Relaxed structures: Pm-3m TlBr(100) on R-3 La4Ti3O12(10-14)

4 cells of TlBr(100) on 1 of La4Ti3O12(10-14), with [011] along [1-210]; the film is strained by −0.7% and −3.4% in the plane and +1.7% along its normal. The learned potential PET-MAD placed the film on the substrate, for up to three pairs of terminations. DFT then relaxed up to 6 Å on each side of the interface, with the rest of the substrate held and the rest of the film rigid, and the same atoms of each slab alone.

The interface (20 Br, 20 La, 60 O, 15 Ti and 20 Tl atoms), relaxed in r2SCAN+rVV10:
135
Lattice="5.5496 0 0 0 10.8004 0 0 0 56" pbc="T T F"
O 5.124 5.248 7.551
La 5.199 3.057 8.046
O 4.414 0.734 8.579
Ti 5.392 6.598 8.737
O 5.278 8.518 8.698
O 1.58 10.659 8.872
La 2.609 8.466 9.403
O 1.194 3.181 9.578
O 1.391 6.423 9.607
Ti 5.471 10.429 9.577
O 4.096 3.354 9.994
O 4.173 6.457 10.044
La 2.748 1.23 10.43
O 3.855 9.797 10.812
O 0.038 1.12 10.878
Ti 0.077 3.112 11.153
O 1.105 9.56 11.26
La 2.774 5.04 11.386
O 0.352 4.849 11.785
O 2.547 7.534 11.771
La 0.008 7.34 11.973
O 1.744 2.701 12.161
Ti 2.744 9.196 12.501
O 4.412 2.777 12.663
O 2.99 0.451 12.961
La 5.545 0.202 13.098
O 4.377 8.87 13.422
O 4.01 6.045 13.47
Ti 2.775 2.246 13.701
O 1.539 9.247 13.933
O 1.173 6.421 13.98
O 2.454 4.064 14.349
La 0 4.16 14.281
O 1.229 1.687 14.763
Ti 2.775 6.063 14.868
O 4.001 2.016 15.209
La 0 7.913 15.495
O 5.183 10.452 15.568
O 3.141 7.691 15.703
La 2.775 10.23 15.777
O 4.324 5.327 16.062
Ti 0 1.28 16.403
O 1.546 5.656 16.509
O 0.32 3.279 16.922
La 2.775 3.184 16.991
O 1.602 0.922 17.291
O 1.236 8.897 17.338
Ti 0 5.097 17.57
O 4.314 1.298 17.802
O 3.948 9.273 17.849
La 2.775 7.011 18.15
O 5.229 6.916 18.218
O 4.004 4.538 18.631
Ti 0 8.914 18.737
O 1.226 4.868 19.078
O 2.409 2.503 19.437
La 2.775 10.764 19.363
La 0 2.282 19.645
O 0.366 10.543 19.572
O 1.549 8.179 19.931
Ti 2.775 4.132 20.272
O 4.321 8.508 20.378
O 3.095 6.13 20.791
La 0 6.035 20.859
O 4.01 0.948 21.207
O 4.377 3.773 21.16
Ti 2.775 7.949 21.439
O 1.183 1.282 21.726
O 1.55 4.192 21.675
La 5.539 9.926 22.053
O 2.543 9.75 22.175
O 1.213 7.373 22.51
Ti 2.796 0.973 22.614
O 3.896 7.57 22.949
La 5.538 2.84 23.149
O 3.015 2.642 23.353
O 5.191 5.341 23.375
La 2.768 5.187 23.708
O 4.437 0.589 23.897
Ti 5.492 7.044 24.086
O 1.662 0.43 24.332
O 0.083 9.069 24.312
La 2.76 8.905 24.706
O 1.378 3.723 25.072
O 1.458 6.824 25.2
O 4.154 3.785 25.494
O 4.336 7.042 25.549
Ti 0.075 10.57 25.535
La 2.937 1.752 25.679
O 3.957 10.322 26.269
Ti 0.143 3.579 26.361
O 0.25 1.691 26.462
O 1.139 9.527 26.628
La 0.278 7.221 27.279
O 0.45 4.895 27.581
Tl 2.663 4.136 28.598
Tl 2.728 10.253 28.611
Br 3.071 7.09 28.868
Br 0.179 9.277 30.322
Br 0.657 4.611 30.837
Br 3.44 1.802 30.852
Tl 0.655 1.794 32.504
Tl 3.431 9.93 32.617
Tl 3.425 4.427 32.694
Tl 0.673 7.184 32.727
Br 3.418 1.765 34.66
Br 0.643 4.465 34.66
Br 3.418 7.165 34.66
Br 0.643 9.865 34.66
Tl 0.643 1.765 36.67
Tl 3.418 4.465 36.67
Tl 0.643 7.165 36.67
Tl 3.418 9.865 36.67
Br 3.418 1.765 38.679
Br 0.643 4.465 38.679
Br 3.418 7.165 38.679
Br 0.643 9.865 38.679
Tl 0.643 1.765 40.689
Tl 3.418 4.465 40.689
Tl 0.643 7.165 40.689
Tl 3.418 9.865 40.689
Br 3.418 1.765 42.699
Br 0.643 4.465 42.699
Br 3.418 7.165 42.699
Br 0.643 9.865 42.699
Tl 0.638 1.762 44.506
Tl 0.638 7.163 44.506
Tl 3.416 4.463 44.971
Tl 3.416 9.863 44.971
Br 3.411 1.766 46.835
Br 0.642 4.466 46.763
Br 3.411 7.166 46.835
Br 0.642 9.866 46.763
Tl 0.639 1.763 48.396
Tl 0.639 7.164 48.396

The strained slab of Pm-3m TlBr(100) alone (20 Br and 20 Tl atoms), relaxed in r2SCAN+rVV10:
40
Lattice="5.5496 0 0 0 10.8004 0 0 0 33.6" pbc="T T F"
Tl 3.441 4.464 7.149
Tl 3.442 9.864 7.149
Br 3.442 1.765 8.731
Br 0.666 4.465 8.661
Br 3.442 7.165 8.731
Br 0.667 9.866 8.66
Tl 0.668 1.765 10.522
Tl 0.668 7.165 10.521
Tl 3.443 4.465 10.96
Tl 3.443 9.864 10.96
Br 3.444 1.766 12.786
Br 0.669 4.466 12.786
Br 3.444 7.166 12.786
Br 0.669 9.866 12.786
Tl 0.669 1.766 14.796
Tl 3.444 4.466 14.796
Tl 0.669 7.166 14.796
Tl 3.444 9.866 14.796
Br 3.444 1.766 16.805
Br 0.669 4.466 16.805
Br 3.444 7.166 16.805
Br 0.669 9.866 16.805
Tl 0.669 1.766 18.815
Tl 3.444 4.466 18.815
Tl 0.669 7.166 18.815
Tl 3.444 9.866 18.815
Br 3.444 1.766 20.825
Br 0.669 4.466 20.825
Br 3.444 7.166 20.825
Br 0.669 9.866 20.825
Tl 0.664 1.763 22.632
Tl 0.664 7.163 22.632
Tl 3.442 4.463 23.097
Tl 3.442 9.864 23.097
Br 0.668 4.467 24.889
Br 0.668 9.867 24.889
Br 3.437 1.767 24.961
Br 3.437 7.167 24.961
Tl 0.666 1.764 26.522
Tl 0.666 7.164 26.522

The interface (20 Br, 20 La, 60 O, 15 Ti and 20 Tl atoms), relaxed in r2SCAN+rVV10:
135
Lattice="5.5496 0 0 0 10.8004 0 0 0 53.76" pbc="T T F"
O 0.248 5.388 6.794
O 3.499 6.895 7.074
La 2.281 4.884 7.463
Ti 5.168 6.651 7.947
O 5.436 8.558 8.345
O 1.618 10.687 8.361
La 2.636 8.349 8.68
O 1.364 3.321 9.022
O 1.369 6.355 8.958
Ti 0.116 10.243 9.287
O 3.977 3.528 9.368
O 4.219 6.295 9.489
O 5.262 1.197 9.932
La 2.8 1.381 9.856
Ti 0.018 3.215 10.223
O 3.785 9.83 10.161
O 1.006 9.719 10.765
La 2.8 4.988 11.003
O 2.484 7.594 11.108
O 0.377 4.798 11.215
La 0.034 7.266 11.262
O 1.51 2.439 11.584
Ti 2.813 9.216 11.899
O 4.236 2.857 11.966
O 3.073 0.432 12.407
La 5.547 0.335 12.516
O 4.01 6.045 12.828
O 4.377 8.87 12.78
Ti 2.775 2.246 13.059
O 1.173 6.421 13.338
O 1.539 9.247 13.291
La 0 4.16 13.639
O 2.454 4.064 13.707
O 1.229 1.687 14.121
Ti 2.775 6.063 14.226
O 4.001 2.016 14.567
La 0 7.913 14.853
O 5.183 10.452 14.926
O 3.141 7.691 15.061
La 2.775 10.23 15.135
O 4.324 5.327 15.42
Ti 0 1.28 15.761
O 1.546 5.656 15.867
La 2.775 3.184 16.349
O 0.32 3.279 16.28
O 1.602 0.922 16.649
O 1.236 8.897 16.696
Ti 0 5.097 16.928
O 4.314 1.298 17.16
O 3.948 9.273 17.207
La 2.775 7.011 17.508
O 5.229 6.916 17.576
O 4.004 4.538 17.989
Ti 0 8.914 18.095
O 1.226 4.868 18.436
La 2.775 10.764 18.721
O 2.409 2.503 18.795
O 0.366 10.543 18.93
La 0 2.282 19.003
O 1.549 8.179 19.289
Ti 2.775 4.132 19.63
O 4.321 8.508 19.735
O 3.095 6.13 20.149
La 0 6.035 20.217
O 4.377 3.773 20.518
O 4.01 0.948 20.565
Ti 2.775 7.949 20.797
O 1.545 4.163 21.029
O 1.18 1.319 21.128
La 0.026 9.819 21.338
O 2.49 9.767 21.464
O 1.282 7.347 21.85
Ti 2.773 0.986 21.969
O 4.021 7.712 22.289
La 0.002 2.888 22.593
O 5.16 5.378 22.725
O 3.141 2.607 22.816
La 2.766 5.217 22.891
O 4.47 0.364 23.052
Ti 5.53 7.011 23.616
O 1.741 0.42 23.736
O 0.324 9.016 23.854
La 2.785 8.875 23.998
O 1.3 3.868 24.348
O 1.649 6.709 24.418
Ti 5.444 0.022 24.521
O 4.289 7.037 24.943
La 2.851 1.967 25.247
O 4.024 4.036 25.237
O 5.482 1.725 25.313
O 4.011 10.25 25.544
Ti 0.314 3.82 25.905
O 0.45 5.472 26.567
La 2.923 5.451 26.655
Tl 0.507 7.977 26.731
O 1.811 3.234 26.845
Tl 4.388 0.203 27.979
Br 3.934 7.901 28.689
Br 4.389 3.344 28.761
Br 1.577 0.038 29.313
Br 1.488 5.733 29.506
Tl 1.56 2.929 30.679
Tl 4.283 5.585 31.209
Tl 1.538 8.285 31.306
Tl 4.313 0.317 31.506
Br 1.527 0.251 33.243
Br 4.302 2.951 33.243
Br 1.527 5.651 33.243
Br 4.302 8.351 33.243
Tl 4.302 0.251 35.253
Tl 1.527 2.951 35.253
Tl 4.302 5.651 35.253
Tl 1.527 8.351 35.253
Br 1.527 0.251 37.263
Br 4.302 2.951 37.263
Br 1.527 5.651 37.263
Br 4.302 8.351 37.263
Tl 4.302 0.251 39.272
Tl 1.527 2.951 39.272
Tl 4.302 5.651 39.272
Tl 1.527 8.351 39.272
Br 1.527 0.251 41.282
Br 4.302 2.951 41.282
Br 1.527 5.651 41.282
Br 4.302 8.351 41.282
Tl 1.523 2.948 43.089
Tl 1.523 8.348 43.089
Tl 4.3 0.248 43.554
Tl 4.3 5.648 43.554
Br 1.526 0.252 45.346
Br 1.526 5.652 45.346
Br 4.295 2.951 45.418
Br 4.295 8.352 45.418
Tl 1.524 2.949 46.979
Tl 1.524 8.349 46.979
